Relaxed surfaces of Mg2CdZn2Se5 (Imm2)

Miller indices refer to the conventional cell with roughly a = 4.2 Å, b = 20.9 Å, c = 6.0 Å. A slab's termination, or an adsorbate's site, needn't be the most stable one. Unless it was free, the lattice is the bulk crystal's, which may come from another functional.

A (010) slab (2 Cd, 4 Mg, 10 Se and 4 Zn atoms), relaxed in r2SCAN with the first 9 atoms held:
20
Lattice="4.1348 0 0 0 5.9148 0 0 0 32.9954" pbc="T T F"
Se 2.067 4.412 11.402
Se 0 1.61 13.337
Zn 2.067 2.976 13.405
Cd 0 0.039 15.467
Se 2.067 4.308 15.467
Zn 2.067 2.976 17.529
Se 0 1.61 17.596
Se 2.067 4.412 19.532
Mg 0 0.008 19.607
Se 2.067 4.483 7.108
Zn 0 5.545 7.711
Se 0 1.48 9.246
Mg 2.067 2.999 9.196
Mg 0 0.006 11.364
Mg 2.067 2.944 21.634
Se 0 1.42 21.772
Se 2.067 4.539 23.661
Zn 0 0.009 23.848
Cd 2.067 2.538 25.307
Se 0 1.168 25.976

A (100) slab (5 Cd, 10 Mg, 25 Se and 10 Zn atoms), relaxed in r2SCAN:
50
Lattice="5.9148 0 0 0 20.6774 0 0 0 22.6495" pbc="T T F"
Se 1.474 6.338 7.047
Se 1.359 10.339 6.953
Se 1.474 14.339 7.047
Se 1.621 2.152 7.083
Se 1.621 18.525 7.083
Cd 0.326 0 7.635
Mg 0.283 4.203 7.59
Mg 0.283 16.474 7.59
Zn 0.347 8.321 7.704
Zn 0.347 12.356 7.704
Cd 2.865 10.339 9.117
Se 4.18 0 9.228
Zn 2.826 2.079 9.196
Mg 2.87 6.222 9.179
Mg 2.87 14.456 9.179
Zn 2.826 18.598 9.196
Se 4.305 4.079 9.25
Se 4.471 8.234 9.303
Se 4.471 12.443 9.303
Se 4.305 16.599 9.25
Cd 5.806 0 11.325
Se 1.508 2.129 11.325
Mg 5.816 4.16 11.325
Se 1.399 6.278 11.325
Zn 5.873 8.298 11.325
Se 1.333 10.339 11.325
Zn 5.873 12.38 11.325
Se 1.399 14.399 11.325
Mg 5.816 16.518 11.325
Se 1.508 18.549 11.325
Se 4.471 8.234 13.347
Se 4.471 12.443 13.347
Se 4.18 0 13.422
Se 4.305 4.079 13.399
Se 4.305 16.599 13.399
Zn 2.826 2.079 13.454
Mg 2.87 6.222 13.471
Cd 2.865 10.339 13.532
Mg 2.87 14.456 13.471
Zn 2.826 18.598 13.454
Zn 0.347 8.321 14.945
Zn 0.347 12.356 14.945
Cd 0.326 0 15.014
Mg 0.283 4.203 15.06
Mg 0.283 16.474 15.06
Se 1.621 2.152 15.566
Se 1.474 6.338 15.602
Se 1.474 14.339 15.602
Se 1.621 18.525 15.566
Se 1.359 10.339 15.697

A (010) slab (2 Cd, 4 Mg, 10 Se and 4 Zn atoms), relaxed in r2SCAN with the first 11 atoms held:
20
Lattice="4.1348 0 0 0 5.9148 0 0 0 33.1219" pbc="T T F"
Zn 2.067 2.976 11.402
Cd 0 0.039 13.464
Se 2.067 4.308 13.464
Zn 2.067 2.976 15.526
Se 0 1.61 15.593
Se 2.067 4.412 17.529
Mg 0 0.008 17.604
Se 0 1.455 19.737
Mg 2.067 2.966 19.662
Zn 0 0.018 21.74
Se 2.067 4.567 21.673
Se 0 1.358 7.072
Mg 2.067 2.596 7.668
Mg 0 0.031 9.241
Se 2.067 4.437 9.408
Se 0 1.597 11.316
Se 0 1.393 23.774
Cd 2.067 3.053 23.891
Zn 0 5.541 25.401
Se 2.067 4.512 26.086

A (152) slab (5 Cd, 10 Mg, 25 Se and 10 Zn atoms), relaxed in r2SCAN with the first 10 atoms held:
50
Lattice="10.1671 0 0 3.3241 11.9605 0 0 0 22.9103" pbc="T T F"
Se 7.551 0.052 11.349
Zn 6.776 2.38 11.449
Se 10.975 4.733 11.386
Mg 3.368 4.785 11.447
Mg 10.133 7.169 11.442
Se 7.573 7.247 11.457
Se 4.261 9.461 11.5
Zn 6.737 9.566 11.454
Cd 3.347 11.945 11.466
Se 4.3 2.392 11.562
Se 4.112 2.437 7.022
Se 7.523 7.097 7.106
Se 10.947 4.649 7.242
Se 4.097 9.619 7.182
Se 10.899 11.748 7.212
Mg 9.932 6.903 7.695
Mg 6.532 9.312 7.67
Cd 6.56 2.098 7.752
Zn 3.086 4.437 7.791
Zn 13.202 11.64 7.825
Se 0.764 1.277 9.279
Cd 3.42 1.256 9.284
Zn 10.154 3.623 9.304
Se 4.176 5.956 9.309
Mg 6.752 6.025 9.282
Mg 3.348 8.404 9.292
Zn 10.115 10.795 9.317
Se 10.958 8.463 9.396
Se 7.638 10.721 9.445
Se 7.682 3.635 9.513
Se 7.61 3.55 13.449
Se 7.539 10.843 13.408
Se 4.222 6.039 13.546
Se 11.088 8.288 13.538
Se 0.967 1.194 13.625
Zn 3.457 1.219 13.62
Mg 10.165 3.585 13.584
Mg 6.795 5.989 13.59
Zn 3.405 8.38 13.603
Cd 10.18 10.778 13.636
Zn 9.981 6.821 15.087
Cd 6.511 9.219 15.15
Zn 13.336 11.613 15.091
Mg 6.598 2.044 15.187
Mg 3.156 4.459 15.208
Se 4.165 2.221 15.72
Se 10.9 4.738 15.74
Se 4.008 9.468 15.696
Se 7.704 7.02 15.752
Se 11.093 11.893 15.833

A (110) slab (6 Cd, 12 Mg, 30 Se and 12 Zn atoms), relaxed in r2SCAN with the first 22 atoms held:
60
Lattice="10.9503 0 0 3.1949 11.39 0 0 0 26.5435" pbc="T T F"
Se 10.994 1.656 11.245
Se 12.591 7.351 11.245
Zn 2.35 2.393 11.649
Zn 3.948 8.088 11.649
Se 3.853 0.48 12.042
Se 5.451 6.175 12.042
Mg 6.258 1.307 12.46
Mg 7.856 7.002 12.46
Se 9.322 4.928 12.854
Se 10.919 10.623 12.854
Cd 10.159 0.181 13.272
Cd 11.757 5.876 13.272
Se 2.393 3.8 13.689
Se 3.99 9.495 13.689
Mg 4.724 4.809 14.084
Mg 6.321 10.504 14.084
Se 6.347 2.852 14.502
Se 7.945 8.547 14.502
Zn 8.626 3.704 14.895
Zn 10.224 9.399 14.895
Se 10.213 1.875 15.299
Se 11.811 7.57 15.299
Se 0.825 1.434 6.814
Se 4.606 0.112 7.838
Se 6.253 5.823 7.836
Zn 2.794 1.656 7.947
Zn 5.377 7.729 8.64
Se 10.057 4.522 8.673
Se 11.718 10.31 8.696
Cd 10.685 0.398 8.828
Mg 6.825 0.73 8.762
Mg 8.527 6.446 8.819
Se 3.182 3.528 9.614
Cd 12.259 5.327 9.639
Se 4.638 9.528 9.773
Mg 5.492 4.549 10.002
Mg 7.108 10.355 9.975
Se 7.132 2.626 10.433
Se 8.719 8.355 10.438
Zn 9.442 3.502 10.816
Zn 11.08 9.288 10.767
Zn 3.162 8.334 15.736
Zn 1.541 2.747 15.769
Se 3.055 0.753 16.083
Se 4.702 6.356 16.135
Mg 5.471 1.481 16.535
Mg 7.099 7.293 16.576
Se 8.772 5.298 16.771
Se 10.123 10.806 16.923
Cd 12.672 11.344 16.91
Cd 11.384 6.357 17.714
Mg 5.577 10.358 17.73
Mg 3.823 4.63 17.772
Se 1.47 3.94 17.856
Zn 7.199 4.14 17.891
Se 3.226 9.542 17.852
Zn 9.468 9.021 18.594
Se 5.487 2.942 18.716
Se 7.113 8.667 18.693
Se 11.029 7.806 19.735
